Relaxed structures from a DFT study of the aqueous equilibrium [LaF(H2O)8]²⁺ + F⁻ ⇌ [LaF2(H2O)6]⁺ + 2 H2O

They can include metastable forms and fragments. Learned potentials proposed many of the starting structures.

A dissolved species (2 F, 10 H, 1 La and 5 O atoms, charge +1, singlet), relaxed in B3LYP-D4 in a continuum of water:
18
pbc="F F F"
La 0.825 -0.32 0.513
F 1.09 -2.487 1.22
F 2.728 0.434 1.563
O -0.784 1.554 -0.538
O 0.214 -1.686 -1.72
O 2.1 0.706 -1.575
O -1.793 -0.982 0.901
O -0.213 0.882 2.633
H -0.731 1.678 -1.499
H -1.732 1.48 -0.346
H -0.132 -1.18 -2.472
H -0.421 -2.408 -1.59
H 1.619 0.792 -2.413
H 2.553 1.554 -1.451
H -2.336 -0.865 0.105
H -1.953 -1.898 1.178
H -1.175 1.001 2.59
H 0.142 1.745 2.901

A dissolved species (2 F, 8 H, 1 La and 4 O atoms, charge +1, singlet), relaxed in B3LYP-D4 in a continuum of water:
15
pbc="F F F"
La 0.487 -1.024 0.285
F -0.193 -2.105 2.183
F 2.173 -2.28 -0.618
O 0.685 0.935 -1.533
O -1.468 -1.719 -1.315
O 1.812 0.821 1.609
O -1.557 0.626 0.915
H 0.886 1.829 -1.213
H -0.056 1.049 -2.15
H -1.258 -2.016 -2.215
H -2.215 -1.108 -1.412
H 2.699 1.067 1.3
H 1.357 1.662 1.776
H -1.568 1.52 0.538
H -1.784 0.743 1.851

A dissolved species (2 F, 6 H, 1 La and 3 O atoms, charge +1, singlet), relaxed in B3LYP-D4 in a continuum of water:
12
pbc="F F F"
La -0.69 -0.533 0.383
F -2.254 0.161 1.873
F -0.899 -2.726 -0.172
O -1.768 0.3 -1.866
O 1.072 1.194 -0.549
O 1.216 -0.844 2.155
H -1.402 -0.029 -2.703
H -1.871 1.258 -1.992
H 1.124 1.327 -1.509
H 1.993 1.142 -0.246
H 2.092 -1.13 1.848
H 1.388 -0.12 2.778

A dissolved species (2 F, 4 H, 1 La and 2 O atoms, charge +1, singlet), relaxed in B3LYP-D4 in a continuum of water:
9
pbc="F F F"
La -0.267 -0.999 -0.219
F -2.183 -1.404 -1.342
F 0.693 -2.956 0.379
O -0.831 0.452 1.862
O 1.145 0.651 -1.652
H -0.157 0.566 2.552
H -1.213 1.335 1.726
H 2.058 0.854 -1.392
H 0.754 1.5 -1.914

A dissolved species (2 F, 12 H, 1 La and 6 O atoms, charge +1, singlet), relaxed in B3LYP-D4 in a continuum of water:
21
pbc="F F F"
La 0.476 -0.4 0.477
F 2.573 -1.276 0.072
F 0.236 -0.956 2.704
O 0.549 1.69 -1.21
O -2.1 -0.423 -0.351
O 0.312 -1.356 -2.067
O 2.202 1.4 1.477
O -0.822 1.723 1.591
O -0.319 -2.975 0.442
H -0.623 -3.263 -0.433
H -1.487 1.49 2.257
H -0.167 -0.795 -2.697
H 1.766 2.235 1.709
H 0.505 2.572 -0.808
H -2.31 -0.997 -1.104
H -1.029 -3.227 1.053
H -2.488 0.438 -0.574
H -0.105 1.707 -1.927
H -1.288 2.292 0.96
H 1.166 -1.533 -2.491
H 2.955 1.653 0.92

A dissolved species (2 F, 10 H, 1 La and 5 O atoms, charge +1, singlet), relaxed in B3LYP-D4 in a continuum of water:
18
pbc="F F F"
La 0.711 -0.62 -0.161
F 2.988 -0.445 0.04
F 0.721 -2.782 -0.956
O 0.744 0.765 2.149
O 1.096 1.979 -0.771
O -0.374 -2.018 1.829
O -1.728 0.489 0.025
O 0.061 -0.271 -2.691
H -0.002 0.666 2.762
H 0.83 1.722 2.012
H 1.766 2.17 -1.446
H 0.303 2.456 -1.064
H -0.882 -1.554 2.514
H -0.913 -2.789 1.591
H -2.396 0.165 -0.6
H -2.154 0.441 0.895
H -0.452 -0.951 -3.155
H -0.319 0.577 -2.973

A dissolved species (2 F, 6 H, 1 La and 3 O atoms, charge +1, singlet), relaxed in B3LYP-D4 in a continuum of water:
12
pbc="F F F"
La -0.517 -0.721 -0.334
F 0.86 -2.486 0.061
F -2.418 -1.442 -1.344
O -0.879 -0.732 2.284
O -0.261 1.792 0.391
O 1.035 0.169 -2.236
H 1.143 -0.384 -3.027
H 0.454 2.017 1.008
H -0.252 -1.269 2.795
H -0.205 2.455 -0.316
H 1.93 0.466 -2.007
H -0.89 0.133 2.725

A dissolved species (2 F, 10 H, 1 La and 5 O atoms, charge +1, singlet), relaxed in B3LYP-D4 in a continuum of water:
18
pbc="F F F"
La 0.857 -0.242 -0.436
F 2.298 0.426 -2.104
F 2.235 -1.973 0.172
O -0.658 -0.355 -2.605
O 1.919 1.921 0.651
O -0.967 -2.188 -0.174
O 0.416 -0.253 2.24
O -1.299 1.274 0.137
H -0.547 0.334 -3.279
H -1.617 -0.469 -2.511
H 1.463 2.274 1.431
H 2.07 2.688 0.075
H -1.009 -2.587 0.71
H -1.886 -1.974 -0.398
H -0.52 -0.324 2.486
H 0.86 -0.95 2.749
H -2.145 0.963 -0.222
H -1.47 1.436 1.078

A dissolved species (2 F, 14 H, 1 La and 7 O atoms, charge +1, singlet), relaxed in B3LYP-D4 in a continuum of water:
24
pbc="F F F"
La 0.381 0.183 0.076
F -2.117 0.719 0.069
F 2.122 1.623 0.502
O -0.516 2.425 -1.2
O -1.234 -0.69 -1.999
O -0.662 1.552 2.18
O -1.431 -1.453 1.412
O 1.061 -2.31 -0.563
O 1.574 -0.939 2.163
O 1.798 0.241 -2.182
H -0.262 3.263 -0.784
H -1.41 2.222 -0.856
H -1.396 -1.646 -1.983
H -1.967 -0.295 -1.482
H -1.527 1.612 1.731
H -0.354 2.467 2.271
H -1.576 -2.307 0.978
H -2.105 -0.851 1.033
H 1.382 -2.427 -1.471
H 1.752 -2.692 0.001
H 2.091 -0.346 2.731
H 0.964 -1.396 2.763
H 1.303 -0.071 -2.956
H 2.128 1.119 -2.432

A dissolved species (2 F, 8 H, 1 La and 4 O atoms, charge +1, singlet), relaxed in B3LYP-D4 in a continuum of water:
15
pbc="F F F"
La -0.962 0.147 0.716
F -1.436 1.842 2.18
F -2.543 -1.49 0.952
O 1.059 -0.468 2.291
O -1.777 0.823 -1.685
O 0.437 -1.778 -0.545
O 1.024 1.444 -0.557
H 1.425 0.252 2.83
H -1.111 1.192 -2.287
H 1.804 1.656 -0.02
H -0.048 -2.421 -1.086
H 1.176 -1.486 -1.102
H 1.378 1.02 -1.355
H 1.827 -0.89 1.873
H -2.255 0.158 -2.208

A dissolved species (2 F, 10 H, 1 La and 5 O atoms, charge +1, singlet), relaxed in B3LYP-D4 in a continuum of water:
18
pbc="F F F"
La 0.549 0.556 0.55
F 0.682 2.837 0.7
F 2.242 0.112 2.047
O 2.577 -0.201 -0.987
O -0.773 -0.256 2.703
O -0.565 -1.731 -0.363
O 0.01 1.033 -2.052
O -2.082 1.138 0.372
H -0.452 -1.916 -1.308
H 0.466 0.519 -2.736
H -1.711 -0.482 2.598
H 3.248 -0.775 -0.584
H -2.312 1.895 -0.19
H -0.931 0.977 -2.281
H -0.293 -2.547 0.087
H -0.394 -0.974 3.235
H -2.647 0.414 0.06
H 2.387 -0.598 -1.852

A dissolved species (2 F, 6 H, 1 La and 3 O atoms, charge +1, singlet), relaxed in B3LYP-D4 in a continuum of water:
12
pbc="F F F"
La -0.089 0.882 0.394
F -1.905 1.92 -0.487
F 0.974 2.205 1.9
O 0.866 -1.479 -0.313
O -1.6 -0.652 1.927
O 1.146 1.38 -1.863
H 0.694 -1.798 -1.214
H 0.667 -2.231 0.267
H -2.183 -1.291 1.486
H -1.162 -1.154 2.634
H 0.628 1.328 -2.683
H 1.964 0.89 -2.048

A dissolved species with 12 outer waters (2 F, 36 H, 1 La and 18 O atoms, charge +1, singlet), relaxed in B3LYP-D4 in a continuum of water:
57
pbc="F F F"
La 1.195 -0.36 0.875
F 3.133 -1.588 0.273
F 0.974 -1.064 3.117
O 1.529 1.689 -0.836
O -1.41 0.13 0.566
O 0.596 -1.194 -1.691
O 3.28 0.9 1.952
O 0.641 1.866 2.26
O 0.194 -2.815 0.793
H -0.035 -3.016 -0.127
H 0 1.654 2.974
H 0.384 -0.394 -2.225
H 2.87 1.716 2.282
H 1.163 2.508 -0.436
H -1.757 -0.457 -0.155
H -0.631 -2.983 1.311
H -1.7 1.036 0.31
H 1 1.569 -1.658
H 0.284 2.605 1.721
H 1.352 -1.598 -2.178
H 4.062 1.176 1.413
O 5.443 1.461 0.351
H 5.547 2.395 0.112
H 5.033 1.037 -0.44
O -2.686 0.946 -2.632
H -2.672 0.019 -2.289
H -3.37 0.979 -3.317
O -2.167 -1.479 -1.496
H -2.576 -2.305 -1.134
H -1.223 -1.675 -1.674
O -2.361 2.529 -0.435
H -3.203 2.833 -0.065
H -2.583 2.075 -1.285
O -0.737 0.558 4.295
H -0.075 -0.101 3.959
H -1.579 0.234 3.913
O -0.016 3.691 0.319
H -0.01 4.659 0.327
H -0.9 3.415 -0.024
O -2.154 -3.201 2.142
H -2.454 -2.316 2.476
H -2.189 -3.807 2.897
O 2.847 -1.923 -3.149
H 3.327 -1.154 -2.766
H 2.721 -1.706 -4.085
O 3.938 0.105 -1.542
H 3.721 -0.575 -0.845
H 3.2 0.741 -1.464
O -3.223 -3.711 -0.339
H -2.932 -3.592 0.597
H -4.191 -3.727 -0.307
O -0.002 1.141 -3.049
H -0.991 1.153 -3.032
H 0.263 1.231 -3.976
O -2.791 -0.636 2.769
H -3.722 -0.376 2.703
H -2.354 -0.295 1.945

A dissolved species with 12 outer waters (2 F, 36 H, 1 La and 18 O atoms, charge +1, singlet), relaxed in B3LYP-D4 in a continuum of water:
57
pbc="F F F"
La 0.021 -0.477 0.639
F 2.223 -1.374 0.192
F 0.023 -1.246 2.911
O -0.477 1.587 -0.997
O -2.623 -0.891 0.48
O -0.248 -1.396 -1.931
O 1.771 1.074 1.84
O -1.28 1.538 1.931
O -0.449 -3.116 0.588
H -1.16 -3.293 -0.058
H -1.553 1.198 2.817
H -0.324 -0.667 -2.589
H 1.513 2.019 1.948
H 0.092 2.385 -0.857
H -2.77 -1.546 -0.24
H -0.813 -3.406 1.459
H -3.007 -0.038 0.175
H -0.38 1.381 -1.955
H -2.098 1.725 1.429
H 0.602 -1.834 -2.163
H 2.684 1.058 1.483
O 1.288 3.641 -0.719
H 1.189 4.403 -1.309
H 2.094 3.145 -1.037
O 4.074 0.44 0.459
H 4.934 0.125 0.773
H 3.501 -0.361 0.336
O 2.604 0.381 -3.558
H 3.172 0.354 -4.343
H 2.634 -0.53 -3.17
O -0.074 0.79 -3.573
H 0.898 0.712 -3.744
H -0.501 1.006 -4.415
O 3.39 2.192 -1.57
H 3.123 1.58 -2.293
H 3.713 1.598 -0.854
O 2.407 -2.039 -2.302
H 2.911 -2.848 -2.478
H 2.465 -1.869 -1.323
O -1.362 -3.49 3.177
H -2.268 -3.119 3.065
H -0.8 -2.682 3.245
O -1.61 0.259 4.322
H -0.994 -0.385 3.887
H -2.447 -0.219 4.418
O 0.618 3.577 1.975
H -0.176 2.997 1.967
H 0.827 3.727 1.026
O -3.076 1.726 -0.19
H -3.701 2.315 -0.636
H -2.205 1.823 -0.647
O -2.443 -2.853 -1.42
H -2.976 -3.251 -2.123
H -1.689 -2.383 -1.854
O -3.781 -2.209 2.617
H -3.415 -1.649 1.892
H -4.071 -1.583 3.298

A dissolved species with 12 outer waters (2 F, 38 H, 1 La and 19 O atoms, charge +1, singlet), relaxed in B3LYP-D4 in a continuum of water:
60
pbc="F F F"
La -0.304 -0.119 -0.84
F -1.001 -1.713 -2.437
F -1.75 1.473 -1.908
O -2.777 -0.556 -0.027
O -2.143 3.059 0.179
O -0.198 -2.472 0.471
O 2.083 -0.395 0.383
O 1.114 2.269 -0.948
O -0.542 1.214 1.49
O 1.171 0.393 -2.986
H -2.838 -1.281 0.637
H -3.312 0.182 0.348
H -2.061 2.492 -0.63
H -1.627 3.854 -0.054
H 0.416 -3.089 -0.007
H 0.254 -2.289 1.324
H 2.515 0.437 0.643
H 2.748 -0.947 -0.101
H 0.635 3.12 -1.065
H 1.563 2.354 -0.08
H -1.17 1.927 1.231
H -0.958 0.672 2.204
H 1.837 -0.292 -3.236
H 1.666 1.155 -2.639
O -1.315 3.471 -3.539
H -0.617 3.228 -4.164
H -1.475 2.655 -2.996
O 2.022 2.114 1.681
H 1.078 1.857 1.817
H 2.166 2.917 2.202
O 1.211 -1.562 2.702
H 1.869 -2.122 3.139
H 1.679 -1.102 1.963
O 2.81 -1.723 -3.559
H 2.087 -2.4 -3.637
H 3.334 -1.781 -4.372
O -1.307 -0.607 3.361
H -1.483 -0.364 4.299
H -0.395 -0.971 3.326
O -2.62 -2.566 1.885
H -2.249 -1.921 2.531
H -1.829 -2.835 1.373
O -0.313 4.654 -1.294
H -0.657 4.39 -2.184
H 0.166 5.486 -1.425
O 1.593 -4.042 -0.848
H 1.285 -3.957 -1.779
H 2.39 -3.471 -0.813
O 0.692 -3.383 -3.387
H 0.315 -3.933 -4.089
H -0.031 -2.757 -3.084
O -4.266 1.541 1.044
H -4.315 1.464 2.009
H -3.615 2.258 0.879
O 3.643 -2.101 -1.004
H 3.505 -1.95 -1.973
H 4.598 -2.204 -0.875
O -1.958 0.115 5.945
H -1.372 0.779 6.341
H -1.949 -0.624 6.574

A dissolved species with 12 outer waters (2 F, 38 H, 1 La and 19 O atoms, charge +1, singlet), relaxed in B3LYP-D4 in a continuum of water:
60
pbc="F F F"
La -0.769 -0.38 -0.563
F -1.504 -1.87 -2.301
F -1.877 1.489 -1.598
O -3.412 -0.341 -0.011
O -1.589 3.114 0.512
O -1.647 -2.575 0.634
O 1.252 -1.636 0.516
O 0.792 1.862 -0.24
O -1.123 0.789 1.829
O 1.227 -0.262 -2.37
H -3.501 -0.486 0.956
H -3.725 0.564 -0.166
H -1.866 2.672 -0.324
H -2.168 3.899 0.643
H -1.374 -3.377 0.141
H -1.517 -2.746 1.594
H 1.299 -1.771 1.49
H 2.141 -1.336 0.221
H 0.205 2.521 0.179
H 1.595 1.783 0.327
H -1.411 1.689 1.537
H -1.898 0.373 2.275
H 1.022 -0.839 -3.145
H 1.309 0.661 -2.717
O 5.677 -1.849 -1.649
H 5.964 -1.548 -2.526
H 5.55 -2.805 -1.752
O -1.193 2.749 -3.778
H -1.521 2.296 -2.957
H -1.55 3.649 -3.734
O -3.212 5.324 0.911
H -2.715 6.157 0.934
H -3.676 5.296 1.763
O 3.088 1.349 1.166
H 3.361 0.675 0.492
H 3.782 2.025 1.172
O -3.213 -0.697 2.786
H -2.651 -1.435 3.122
H -3.781 -0.425 3.522
O -0.98 -4.327 -1.427
H -1.214 -3.473 -1.868
H -1.683 -4.944 -1.678
O 0.196 -1.91 -4.308
H -0.518 -1.986 -3.625
H 0.593 -2.792 -4.361
O 1.412 2.418 -2.881
H 0.535 2.63 -3.28
H 1.234 2.405 -1.913
O -1.382 -2.655 3.365
H -0.432 -2.384 3.461
H -1.499 -3.448 3.909
O 3.427 -0.546 -0.731
H 2.774 -0.454 -1.463
H 4.213 -1.019 -1.092
O 1.251 0.853 3.232
H 0.391 0.902 2.751
H 1.93 1.044 2.55
O 1.192 -1.821 3.281
H 1.283 -0.832 3.386
H 1.904 -2.22 3.803
